Relaxed structures from a DFT study of gaseous AlMe2(OSiH3); name: dimethyl(siloxo)aluminium

They can include metastable forms and fragments. An ion may have rearranged or come apart. Learned potentials proposed many of the starting structures.

The neutral form of AlMe2(OSiH3) (1 Al, 2 C, 9 H, 1 O and 1 Si atoms, singlet), relaxed in ωB97X-D3(BJ):
14
pbc="F F F"
Al 0.252 0.534 0.006
C 0.158 0.368 1.943
H -0.845 0.047 2.271
H 0.403 1.307 2.465
H 0.863 -0.403 2.301
C 0.956 2.077 -0.94
H 0.346 2.974 -0.733
H 1.98 2.317 -0.602
H 0.982 1.933 -2.031
Si -1.024 -2.241 -0.935
O -0.325 -0.774 -0.918
H -2.334 -2.18 -1.637
H -0.152 -3.219 -1.64
H -1.26 -2.739 0.451

The cation of AlMe2(OSiH3) (1 Al, 2 C, 9 H, 1 O and 1 Si atoms, charge +1, doublet), relaxed in ωB97X-D3(BJ):
14
pbc="F F F"
Al 0.18 0.439 -0.152
C 0.362 0.551 2.026
H -0.71 0.38 2.211
H 0.775 1.53 2.287
H 1.028 -0.322 2.103
C 0.869 2.134 -0.774
H 0.263 2.961 -0.375
H 1.917 2.26 -0.461
H 0.803 2.113 -1.874
Si -1.126 -2.472 -1.02
O -0.463 -1 -0.575
H -2.274 -2.188 -1.907
H -0.069 -3.238 -1.714
H -1.556 -3.148 0.224

The anion of AlMe2(OSiH3) (1 Al, 2 C, 9 H, 1 O and 1 Si atoms, charge -1, doublet), relaxed in ωB97X-D3(BJ):
14
pbc="F F F"
Al 0.702 0.383 0.22
C -0.379 0.329 1.908
H -1.416 0.659 1.697
H 0.034 1 2.683
H -0.436 -0.685 2.343
C 0.731 2.209 -0.596
H -0.306 2.528 -0.83
H 1.164 2.96 0.09
H 1.309 2.244 -1.537
Si -0.267 -2.296 -1.182
O -0.043 -0.731 -0.962
H -0.463 -3.076 0.084
H -1.49 -2.557 -2.013
H 0.86 -2.968 -1.908
